Relaxed structures: Im-3m Mo(110) on P63mc CdS(10-10)

8 cells of Mo(110) on 2 of CdS(10-10), with [3-31] along [0001]; the film is strained by +2.7% and −2.6% in the plane and +0.1% along its normal. The learned potential PET-MAD placed the film on the substrate, for up to three pairs of terminations. DFT then relaxed up to 6 Å on each side of the interface, with the rest of the substrate held and the rest of the film rigid, and the same atoms of each slab alone.

The interface (Cd24Mo48S24), relaxed in r2SCAN+rVV10:
96
Lattice="0 6.7608 0 -8.2985 0 0 0 0 46.08" pbc="T T F"
S -6.224 4.019 6.783
S -2.075 4.019 6.783
Cd -6.221 6.305 7.535
Cd -2.071 6.305 7.535
Cd -4.149 3.365 8.023
Cd 0 3.365 8.023
S -8.297 0.775 8.172
S -4.147 0.775 8.172
S -4.149 4.176 10.489
S 0 4.176 10.489
Cd -4.149 6.713 10.591
Cd 0 6.713 10.591
S -6.224 0.842 11.715
S -2.075 0.842 11.715
Cd -6.224 3.383 11.715
Cd -2.075 3.383 11.715
Cd -6.224 0.003 14.111
Cd -2.075 0.003 14.111
S -6.224 4.223 14.111
S -2.075 4.223 14.111
S -4.149 0.842 15.308
S 0 0.842 15.308
Cd -4.149 3.383 15.308
Cd 0 3.383 15.308
Cd -4.149 0.003 17.704
Cd 0 0.003 17.704
S -4.149 4.223 17.704
S 0 4.223 17.704
S -6.224 0.842 18.902
S -2.075 0.842 18.902
Cd -6.224 3.383 18.902
Cd -2.075 3.383 18.902
Cd -6.224 0.003 21.297
Cd -2.075 0.003 21.297
S -6.224 4.223 21.297
S -2.075 4.223 21.297
Cd -4.149 3.304 22.399
Cd -8.294 3.351 22.425
S -0.001 0.794 22.483
S -4.151 0.825 22.663
S -4.174 4.618 24.534
Cd -0.002 6.3 24.606
S -0.034 3.826 24.881
Cd -4.13 0.431 25.35
Cd -2.442 3.52 26.005
Cd -5.964 3.639 25.998
S -6.653 0.329 26.538
S -1.669 0.046 26.557
Mo -3.181 1.103 28.195
Mo -4.199 3.618 28.321
Mo -5.207 6.209 28.319
Mo -0.059 0.27 28.363
Mo -6.279 1.975 28.353
Mo -1.044 2.848 28.415
Mo -7.348 4.472 28.413
Mo -2.123 5.289 28.385
Mo -4.725 1.538 30.534
Mo -7.804 2.357 30.544
Mo -2.632 3.193 30.519
Mo -5.749 4.085 30.519
Mo -0.555 4.926 30.549
Mo -3.643 5.761 30.538
Mo -1.62 0.682 30.57
Mo -6.746 6.604 30.57
Mo -0.036 0.262 32.768
Mo -3.145 1.109 32.763
Mo -6.25 1.96 32.758
Mo -1.072 2.806 32.77
Mo -4.187 3.644 32.764
Mo -7.298 4.478 32.768
Mo -2.121 5.324 32.758
Mo -5.221 6.178 32.764
Mo -1.59 0.684 35
Mo -4.702 1.529 35
Mo -7.814 2.374 35
Mo -2.628 3.22 35
Mo -5.739 4.065 35
Mo -0.553 4.91 35
Mo -3.665 5.755 35
Mo -6.777 6.6 35
Mo -0.031 0.261 37.222
Mo -3.143 1.106 37.222
Mo -6.255 1.951 37.222
Mo -1.069 2.796 37.222
Mo -4.18 3.642 37.222
Mo -7.292 4.487 37.222
Mo -2.106 5.332 37.222
Mo -5.218 6.177 37.222
Mo -1.588 0.68 39.359
Mo -4.7 1.525 39.359
Mo -7.812 2.37 39.359
Mo -2.625 3.215 39.359
Mo -5.737 4.061 39.359
Mo -0.55 4.906 39.359
Mo -3.662 5.751 39.359
Mo -6.774 6.596 39.359

The strained slab of Im-3m Mo(110) alone (Mo48), relaxed in r2SCAN+rVV10:
48
Lattice="0 6.7608 0 -8.2985 0 0 0 0 24" pbc="T T F"
Mo -0.039 0.27 6.498
Mo -3.151 1.115 6.498
Mo -6.263 1.96 6.498
Mo -1.076 2.805 6.498
Mo -4.188 3.65 6.498
Mo -7.3 4.495 6.498
Mo -2.114 5.34 6.498
Mo -5.226 6.186 6.498
Mo -1.596 0.692 8.634
Mo -4.708 1.537 8.634
Mo -7.82 2.382 8.634
Mo -2.633 3.227 8.634
Mo -5.745 4.072 8.634
Mo -0.559 4.917 8.634
Mo -3.671 5.763 8.634
Mo -6.782 6.608 8.634
Mo -0.04 0.27 10.857
Mo -3.152 1.115 10.857
Mo -6.264 1.96 10.857
Mo -1.077 2.805 10.857
Mo -4.189 3.65 10.857
Mo -7.301 4.495 10.857
Mo -2.115 5.341 10.857
Mo -5.227 6.186 10.857
Mo -1.597 0.693 13.108
Mo -4.709 1.538 13.108
Mo -7.821 2.383 13.108
Mo -2.634 3.228 13.108
Mo -5.746 4.074 13.108
Mo -0.56 4.919 13.108
Mo -3.671 5.764 13.108
Mo -6.783 6.609 13.108
Mo -0.038 0.27 15.33
Mo -3.15 1.115 15.33
Mo -6.262 1.96 15.33
Mo -1.075 2.805 15.33
Mo -4.187 3.651 15.33
Mo -7.299 4.496 15.33
Mo -2.112 5.341 15.33
Mo -5.224 6.186 15.33
Mo -1.594 0.689 17.467
Mo -4.706 1.534 17.467
Mo -7.818 2.379 17.467
Mo -2.632 3.224 17.467
Mo -5.744 4.069 17.467
Mo -0.557 4.915 17.467
Mo -3.669 5.76 17.467
Mo -6.781 6.605 17.467
